Relaxed crystal structures

Ag3Sn2Te4 (C2/c), relaxed in r2SCAN+rVV10:
{"group": "C2/c", "cell": {"a": 12.291, "b": 12.001, "c": 6.794, "beta": 93.82}, "sites": [["Ag", "4e", 0, 0.2146, 0.25], ["Ag", "8f", 0.1363, 0.125, 0.5643], ["Sn", "8f", 0.1341, 0.3719, 0.9301], ["Te", "8f", 0.1257, 0.1109, 0.9791], ["Te", "8f", 0.1324, 0.3705, 0.4925]]}

BaAg6Sn2 (P4/mmm), relaxed in r2SCAN+rVV10:
{"group": "P4/mmm", "cell": {"a": 4.761, "c": 8.885}, "sites": [["Ba", "1a", 0, 0, 0], ["Ag", "1b", 0, 0, 0.5], ["Ag", "1d", 0.5, 0.5, 0.5], ["Ag", "4i", 0, 0.5, 0.3265], ["Sn", "2h", 0.5, 0.5, 0.1629]]}

Ag6AuSn (Pmm2), relaxed in r2SCAN+rVV10:
{"group": "Pmm2", "cell": {"a": 4.789, "b": 5.831, "c": 5.059}, "sites": [["Ag", "1a", 0, 0, 0], ["Ag", "1d", 0.5, 0.5, 0.3344], ["Ag", "2g", 0, 0.2539, 0.5041], ["Ag", "2h", 0.5, 0.2537, 0.8357], ["Au", "1b", 0, 0.5, -0.0004], ["Sn", "1c", 0.5, 0, 0.3387]]}

Li3Ag3Sn (P63/m), relaxed in r2SCAN+rVV10:
{"group": "P6_3/m", "cell": {"a": 7.575, "c": 4.768}, "sites": [["Li", "6h", 0.4736, 0.0976, 0.25], ["Ag", "6h", 0.0664, 0.8239, 0.25], ["Sn", "2c", "1/3", "2/3", 0.25]]}

Li3Ag3Sn (R3m), relaxed in r2SCAN+rVV10:
{"group": "R3m", "cell": {"a": 4.539, "c": 19.488}, "sites": [["Sn", "3a", 0, 0, 0], ["Ag", "3a", 0, 0, 0.1453], ["Li", "3a", 0, 0, 0.2817], ["Li", "3a", 0, 0, 0.427], ["Ag", "3a", 0, 0, 0.5648], ["Ag", "3a", 0, 0, 0.7142], ["Li", "3a", 0, 0, 0.8549]]}
